Relaxed surfaces of TeSe3Cd4 (I-42m)

Miller indices refer to the conventional cell with roughly a = 6.2 Å, c = 12.5 Å. A slab's termination, or an adsorbate's site, needn't be the most stable one. Unless it was free, the lattice is the bulk crystal's, which may come from another functional.

A (110) slab (12 Cd, 9 Se and 3 Te atoms), relaxed in r2SCAN with the first 8 atoms held:
24
Lattice="7.6316 0 0 -2.5237 7.2022 0 0 0 25.5127" pbc="T T F"
Cd 3.869 2.668 11.605
Se 3.816 0 11.7
Se -1.262 3.601 11.7
Cd -1.209 6.27 11.796
Se 0 0 13.908
Cd -0.093 2.655 13.908
Te 2.554 3.601 13.908
Cd 2.571 6.412 13.908
Se -1.175 3.516 7.153
Se 1.401 7.148 7.153
Cd -0.852 6.017 7.719
Cd 4.186 2.444 7.825
Cd -0.023 2.839 9.43
Cd 2.421 6.285 9.43
Te 7.598 0.024 9.525
Se 2.536 3.614 9.488
Se 3.761 0.037 16.062
Se 6.317 3.64 16.062
Cd -1.304 6.337 16.154
Cd 3.818 2.705 16.313
Cd 0.348 2.544 17.74
Cd 2.822 6.032 17.74
Se 2.604 3.566 18.481
Te -2.428 7.135 18.603

A (102) slab (20 Cd, 15 Se and 5 Te atoms), relaxed in r2SCAN:
40
Lattice="6.2435 0 0 0 17.6331 0 0 0 23.3712" pbc="T T F"
Te 3.154 2.183 6.936
Se 3.109 15.34 7.139
Se 3.161 6.555 7.154
Se 3.178 11.069 7.166
Cd 2.057 8.815 7.743
Cd 1.809 4.442 7.803
Cd 1.884 17.523 7.808
Cd 1.872 13.185 7.879
Cd 4.607 15.402 9.306
Cd 4.559 2.162 9.373
Cd 4.507 6.486 9.421
Se 6.114 4.348 9.533
Te 6.124 8.801 9.461
Cd 4.461 11.089 9.467
Se 6.109 13.198 9.537
Se 6.111 17.608 9.461
Cd 1.38 0.052 11.644
Se 3.036 2.167 11.614
Cd 1.524 4.384 11.638
Se 3.052 6.58 11.686
Cd 1.524 8.776 11.734
Cd 1.38 13.107 11.727
Te 3.044 15.396 11.686
Se 3.036 10.992 11.757
Se 6.114 8.811 13.838
Se 6.109 17.594 13.834
Cd 4.461 2.07 13.904
Te 6.124 4.358 13.91
Cd 4.507 6.673 13.95
Se 6.111 13.184 13.91
Cd 4.559 10.998 13.999
Cd 4.607 15.391 14.065
Cd 1.872 17.607 15.493
Cd 2.057 4.344 15.629
Cd 1.809 8.717 15.569
Cd 1.884 13.27 15.564
Se 3.178 2.09 16.206
Se 3.161 6.604 16.217
Se 3.109 15.452 16.232
Te 3.154 10.977 16.435

A (001) slab (12 Cd, 9 Se and 3 Te atoms), relaxed in r2SCAN with the first 14 atoms held:
24
Lattice="6.2435 0 0 0 6.2435 0 0 0 33.0549" pbc="T T F"
Se 0 0 11.803
Te 3.122 3.122 11.803
Cd 1.493 1.493 13.415
Cd 4.75 4.75 13.415
Se 3.122 0 14.915
Se 0 3.122 14.915
Cd 4.615 1.628 16.416
Cd 1.628 4.615 16.416
Te 0 0 18.028
Se 3.122 3.122 18.028
Cd 1.628 1.628 19.64
Cd 4.615 4.615 19.64
Se 3.122 0 21.14
Se 0 3.122 21.14
Cd 1.617 1.617 8.493
Se 6.065 3.284 8.626
Se 3.284 6.065 8.626
Cd 4.742 1.49 10.169
Cd 1.49 4.742 10.169
Cd 4.709 1.527 22.659
Cd 1.527 4.709 22.659
Se 6.032 6.032 24.215
Te 3.371 3.371 24.412
Cd 1.517 1.517 24.465

A (103) slab (24 Cd, 18 Se and 6 Te atoms), relaxed in r2SCAN with the first 18 atoms held:
48
Lattice="11.6706 0 0 3.3401 12.032 0 0 0 24.7484" pbc="T T F"
Se 9.981 0.469 10.646
Se 11.651 6.485 10.646
Cd 0.768 1.337 11.162
Cd 2.438 7.353 11.162
Se 4.145 5.329 11.51
Se 5.815 11.345 11.51
Cd 4.909 0.327 11.933
Cd 6.58 6.343 11.933
Te 8.311 4.173 12.374
Te 9.981 10.189 12.374
Cd 10.913 5.14 12.815
Cd 12.583 11.156 12.815
Se 12.476 3.016 13.238
Se 14.146 9.032 13.238
Cd 3.312 3.87 13.586
Cd 4.982 9.886 13.586
Se 4.971 1.86 14.102
Se 6.641 7.876 14.102
Se 6.532 11.289 7.06
Se 9.195 3.763 7.93
Se 10.762 9.819 7.933
Cd 8.778 11.47 8.097
Te 1.624 2.41 8.628
Cd 8.157 5.836 8.723
Te 3.274 8.519 8.732
Cd 13.017 10.428 9.033
Cd 11.512 4.405 9.078
Cd 5.526 10.127 9.06
Se 5.826 1.592 9.749
Cd 3.873 3.343 9.833
Se 7.357 7.858 9.87
Cd 8.3 2.444 10.098
Cd 9.974 8.564 10.086
Cd 7.442 2.672 14.647
Cd 9.14 8.801 14.666
Cd 11.734 1.14 14.918
Se 11.014 6.844 14.876
Se 9.142 0.68 14.999
Cd 5.686 5.997 15.685
Cd 13.721 7.885 15.678
Cd 7.512 11.98 15.702
Te 3.095 5.302 16.011
Cd 9.294 5.517 16.026
Te 4.902 11.262 16.113
Cd 11.677 10.685 16.663
Se 7.343 4.262 16.818
Se 9.121 10.292 16.813
Se 13.478 9.342 17.717
